Relaxed structures: P6/mmm YSi2(10-10) on Pnma SrRuO3(010)

2 cells of YSi2(10-10) on 1 of SrRuO3(010), with [1-21-3] along [100]; the film is strained by −1.2% and −3.5% in the plane and +3.5% along its normal. The learned potential PET-MAD placed the film on the substrate, for up to three pairs of terminations. DFT then relaxed up to 6 Å on each side of the interface, with the rest of the substrate held and the rest of the film rigid, and the same atoms of each slab alone.

The strained slab of P6/mmm YSi2(10-10) alone (16 Si and 8 Y atoms), relaxed in r2SCAN+rVV10:
24
Lattice="5.5315 0 0 0 5.5681 0 0 0 26.88" pbc="T T F"
Si 1.464 1.367 6.931
Si 4.23 4.151 6.931
Y 4.231 1.367 8.07
Y 1.465 4.151 8.07
Si 1.466 1.367 9.216
Si 4.231 4.152 9.216
Si 0.081 2.757 10.477
Si 2.846 5.541 10.477
Y 2.847 2.757 11.676
Y 0.081 5.541 11.676
Si 0.082 2.757 12.805
Si 2.847 5.541 12.805
Si 1.464 1.365 14.073
Si 4.229 4.149 14.073
Y 4.231 1.364 15.182
Y 1.465 4.149 15.182
Si 1.465 1.365 16.403
Si 4.231 4.149 16.403
Si 0.09 2.766 17.675
Si 2.856 5.55 17.675
Y 2.851 2.766 18.849
Y 0.085 5.55 18.849
Si 0.082 2.765 19.963
Si 2.848 5.549 19.963
